Relaxed point defects in MgTe (F-43m)

Each is one defect in a periodic cell, named by the atoms that it adds and removes. Nearby atoms may have rearranged, and its site needn't be the most stable one. Unless it was free, the lattice is the bulk crystal's, which may come from another functional.

As in place of one Te atom (AsMg64Te63, atomic moments summing to 0.5 μB), relaxed in r2SCAN+rVV10:
128
Lattice="-12.8827 0 12.8827 0 12.8827 12.8827 -12.8827 12.8827 0" pbc="T T T"
Mg -9.664 9.672 0.007
Mg -3.201 0.004 3.2
Mg -12.887 9.668 3.222
Mg -6.446 9.66 3.224
Te -14.391 14.513 4.725
Te -4.821 4.819 4.821
Te -8.047 8.039 4.835
Te -11.267 11.269 4.825
Mg -6.447 0.007 6.441
Mg -6.437 6.423 6.441
Mg -3.218 9.648 6.438
Mg -16.104 9.672 6.439
Mg -9.66 9.657 6.438
Mg -12.866 12.889 6.419
Mg -6.448 12.874 6.434
Mg -16.059 16.085 6.394
Te -4.831 8.04 8.05
Te -14.496 11.297 8.038
Te -11.267 14.497 8.045
Te -14.486 17.7 8.04
Te -8.058 4.822 8.057
Te -11.276 8.047 8.057
Te -8.05 11.263 8.054
Te -17.717 14.512 8.052
Mg -12.886 9.679 9.649
Mg -9.684 0.009 9.69
Mg -9.669 6.431 9.674
Mg -6.443 9.65 9.661
Mg -19.332 9.674 9.67
Mg -16.107 12.89 9.666
Mg -9.66 12.883 9.655
Mg -3.216 12.874 9.665
Mg -19.372 16.09 9.708
Mg -12.875 16.101 9.66
Mg -16.105 19.305 9.656
Mg -12.887 22.538 9.663
Te -11.3 4.832 11.287
Te -8.059 8.047 11.276
Te -14.512 8.082 11.26
Te -17.735 11.299 11.278
Te -11.275 11.28 11.269
Te -4.835 11.263 11.269
Te -14.494 14.5 11.273
Te -8.053 14.496 11.267
Te -17.721 17.704 11.278
Te -11.273 17.718 11.27
Te -14.498 20.92 11.267
Te -21.045 14.523 11.379
Mg -19.323 6.443 12.879
Mg -6.462 6.425 12.887
Mg -12.9 6.476 12.865
Mg -16.121 9.682 12.885
Mg -9.665 9.669 12.881
Mg -25.7 12.934 12.945
Mg -19.356 12.895 12.905
Mg -12.885 12.887 12.882
Mg -6.439 12.884 12.877
Mg -16.105 16.103 12.891
Mg -9.662 16.106 12.881
Mg -12.881 19.326 12.887
Mg -16.101 22.54 12.878
Mg -9.853 3.232 13.052
Te -14.463 4.815 14.468
Te -17.706 8.044 14.497
Te -11.276 8.061 14.491
Te -20.951 11.279 14.51
Te -14.497 11.28 14.495
Te -8.053 11.28 14.491
As -24.146 14.342 14.479
Te -17.72 14.499 14.499
Te -11.276 14.499 14.492
Te -4.827 14.497 14.486
Te -20.964 17.704 14.513
Te -14.496 17.718 14.497
Te -8.052 17.72 14.49
Te -17.723 20.927 14.49
Te -11.275 20.936 14.496
Te -14.484 24.156 14.483
Mg -25.59 16.099 15.937
Mg -22.625 12.938 16.048
Mg -16.082 6.422 16.094
Mg -9.65 6.473 16.114
Mg -12.884 9.669 16.103
Mg -6.434 9.677 16.101
Mg -16.11 12.885 16.108
Mg -9.665 12.887 16.103
Mg -19.342 16.096 16.117
Mg -12.887 16.105 16.106
Mg -6.443 16.101 16.094
Mg -16.109 19.323 16.107
Mg -9.667 19.325 16.102
Te -14.486 8.045 17.706
Te -17.709 11.262 17.716
Te -11.276 11.28 17.717
Te -20.948 14.469 17.702
Te -14.498 14.495 17.717
Te -8.056 14.501 17.713
Te -24.129 17.701 17.689
Te -17.722 17.714 17.715
Te -11.279 17.717 17.716
Te -14.499 20.937 17.715
Te -20.926 20.96 17.726
Te -17.704 24.176 17.711
Mg -9.665 9.679 19.337
Mg -12.887 12.885 19.33
Mg -22.524 16.094 19.314
Mg -16.111 16.103 19.326
Mg -9.673 16.102 19.326
Mg -25.759 19.305 19.304
Mg -19.321 19.331 19.327
Mg -12.89 19.324 19.326
Te -14.495 11.262 20.929
Te -17.715 14.481 20.933
Te -11.28 14.498 20.94
Te -20.93 17.717 20.931
Te -14.501 17.715 20.937
Te -24.158 20.925 20.925
Te -17.719 20.951 20.937
Te -20.941 24.179 20.952
Mg -19.321 16.101 22.54
Mg -22.541 19.325 22.545
Mg -16.11 19.332 22.539
Mg -12.903 16.097 22.555
Te -17.712 17.716 24.149
Te -14.482 14.469 24.164
Te -20.937 20.939 24.159
Te -24.166 24.151 24.165
Mg -16.093 16.094 25.745

Li in place of one Mg atom (LiMg26Te27, charge +1), relaxed in r2SCAN+rVV10:
54
Lattice="9.662 0 -9.662 0 9.662 -9.662 9.662 9.662 0" pbc="T T T"
Te 10.395 10.403 -17.714
Te 14.826 14.825 -17.676
Te 18.058 18.054 -17.361
Te 14.318 11.266 -14.784
Te 11.26 14.323 -14.784
Te 17.727 14.511 -14.454
Te 14.509 17.725 -14.455
Te 11.302 8.028 -14.254
Te 8.024 11.308 -14.248
Mg 12.842 12.846 -13.009
Mg 6.439 6.439 -12.838
Mg 12.95 6.428 -12.746
Mg 9.656 9.656 -12.703
Mg 6.427 12.954 -12.731
Te 17.544 11.281 -11.464
Te 11.296 17.552 -11.461
Te 14.438 14.436 -11.375
Te 14.572 8.152 -11.263
Te 8.149 14.583 -11.25
Te 11.261 4.806 -11.18
Te 8.018 8.023 -11.18
Te 4.805 11.267 -11.157
Te 11.317 11.321 -11.234
Mg 16.058 12.854 -9.77
Mg 12.865 16.061 -9.766
Mg 9.653 6.446 -9.572
Mg 6.451 9.654 -9.558
Mg 12.919 9.708 -9.626
Mg 9.707 12.922 -9.622
Te 7.99 4.768 -8.103
Te 4.77 7.99 -8.092
Te 11.296 8.084 -8.05
Te 8.094 11.296 -8.038
Te 14.524 11.309 -8.012
Te 11.313 14.528 -8.013
Mg 9.437 3.034 -6.5
Mg 6.408 6.401 -6.469
Mg 3.03 9.446 -6.503
Mg 3.245 3.245 -6.398
Mg 12.899 6.498 -6.448
Mg 9.682 9.67 -6.416
Mg 6.5 12.899 -6.446
Mg 6.376 0.178 -6.235
Mg 0.179 6.372 -6.235
Te 8.031 8.021 -4.903
Te 11.294 11.29 -4.815
Te 4.842 4.84 -4.749
Mg 6.331 9.725 -3.462
Mg 9.731 6.332 -3.448
Mg 12.853 9.659 -3.197
Mg 9.65 12.839 -3.201
Li 9.439 9.433 -0.763
Mg 3.766 3.779 -0.257
Mg 6.732 6.747 -0.086

Li in place of one Mg atom (LiMg63Te64, charge -1), relaxed in r2SCAN+rVV10:
128
Lattice="-12.8827 0 12.8827 0 12.8827 12.8827 -12.8827 12.8827 0" pbc="T T T"
Mg -6.427 3.222 3.212
Mg -9.668 6.462 3.212
Te -4.835 4.841 4.839
Te -8.049 8.057 4.835
Te -11.272 11.269 4.822
Te -14.502 14.499 4.827
Mg -9.667 3.22 6.449
Mg -3.215 3.219 6.435
Mg 0.001 6.44 6.44
Mg -6.44 6.452 6.447
Mg -9.67 9.675 6.432
Mg -12.884 12.884 6.413
Mg -6.441 12.887 6.444
Te -11.269 8.054 8.049
Te -14.492 11.276 8.046
Te -8.049 4.84 8.051
Te -4.83 8.056 8.058
Te -8.049 11.269 8.055
Te -17.719 14.501 8.05
Te -11.278 14.491 8.05
Te -14.5 17.72 8.057
Mg -6.455 3.216 9.671
Mg -9.673 6.432 9.671
Mg -12.887 9.658 9.658
Mg -6.43 9.674 9.677
Mg -16.109 12.883 9.656
Mg -9.658 12.886 9.66
Mg -12.882 16.11 9.66
Mg -16.095 19.339 9.677
Te -11.275 4.822 11.267
Te -14.493 8.046 11.274
Te -8.054 8.051 11.27
Te -17.719 11.276 11.271
Te -11.276 11.275 11.273
Te -4.823 11.271 11.276
Te -20.945 14.492 11.265
Te -14.498 14.498 11.271
Te -8.047 14.493 11.278
Te -17.717 17.716 11.269
Te -11.275 17.721 11.277
Te -14.496 20.945 11.275
Mg -19.32 6.441 12.878
Mg -12.885 6.413 12.883
Mg -6.459 6.426 12.887
Mg -16.109 9.659 12.88
Mg -9.66 9.659 12.885
Mg -19.352 12.882 12.88
Mg -12.886 12.886 12.885
Mg -6.413 12.887 12.888
Mg -22.603 16.046 12.908
Mg -16.11 16.11 12.886
Mg -9.657 16.111 12.882
Mg -12.88 19.355 12.887
Mg -16.084 22.567 12.924
Li -12.895 25.726 12.873
Te -14.498 4.828 14.499
Te -11.278 8.048 14.49
Te -17.718 8.056 14.498
Te -20.943 11.272 14.494
Te -14.498 11.274 14.497
Te -8.05 11.278 14.491
Te -24.202 14.45 14.46
Te -17.719 14.489 14.488
Te -11.272 14.499 14.495
Te -4.82 14.503 14.497
Te -20.952 17.696 14.475
Te -14.489 17.719 14.49
Te -8.051 17.721 14.498
Te -17.73 20.917 14.486
Te -11.266 20.951 14.493
Te -14.484 24.171 14.468
Mg -16.098 6.436 16.098
Mg -19.337 9.676 16.096
Mg -12.883 9.658 16.108
Mg -22.586 12.918 16.064
Mg -16.111 12.886 16.11
Mg -9.659 12.884 16.109
Mg -25.735 16.064 16.065
Mg -19.345 16.099 16.096
Mg -12.886 16.109 16.11
Mg -22.549 19.303 16.095
Mg -16.106 19.33 16.105
Mg -19.318 22.542 16.104
Mg -12.92 22.582 16.066
Mg -16.07 25.735 16.069
Te -14.501 8.057 17.72
Te -17.716 11.269 17.717
Te -11.276 11.276 17.718
Te -20.935 14.48 17.714
Te -14.49 14.489 17.718
Te -8.048 14.505 17.71
Te -24.168 17.712 17.713
Te -17.718 17.704 17.706
Te -11.266 17.721 17.71
Te -20.942 20.928 17.705
Te -14.484 20.929 17.712
Te -17.718 24.163 17.712
Mg -16.096 9.676 19.341
Mg -6.439 12.883 19.317
Mg -22.549 16.099 19.309
Mg -16.108 16.1 19.332
Mg -19.327 19.319 19.319
Mg -12.886 19.325 19.322
Mg -22.547 22.538 19.329
Mg -16.101 22.545 19.307
Mg -12.882 12.883 19.353
Te -14.493 11.273 20.947
Te -17.712 14.481 20.936
Te -11.267 14.499 20.937
Te -20.939 17.705 20.932
Te -14.486 17.713 20.927
Te -24.166 20.93 20.931
Te -17.709 20.933 20.927
Te -20.928 24.158 20.919
Mg -19.313 16.102 22.543
Mg -22.544 19.331 22.54
Mg -16.103 19.312 22.54
Mg -19.33 22.542 22.537
Mg -16.062 12.92 22.589
Mg -12.919 16.068 22.574
Mg -25.731 22.579 22.581
Mg -22.572 25.728 22.565
Te -14.457 14.467 24.187
Te -17.713 17.714 24.16
Te -20.928 20.929 24.156
Te -24.171 24.18 24.17
Mg -16.063 16.07 25.729
Mg -22.572 22.579 25.722
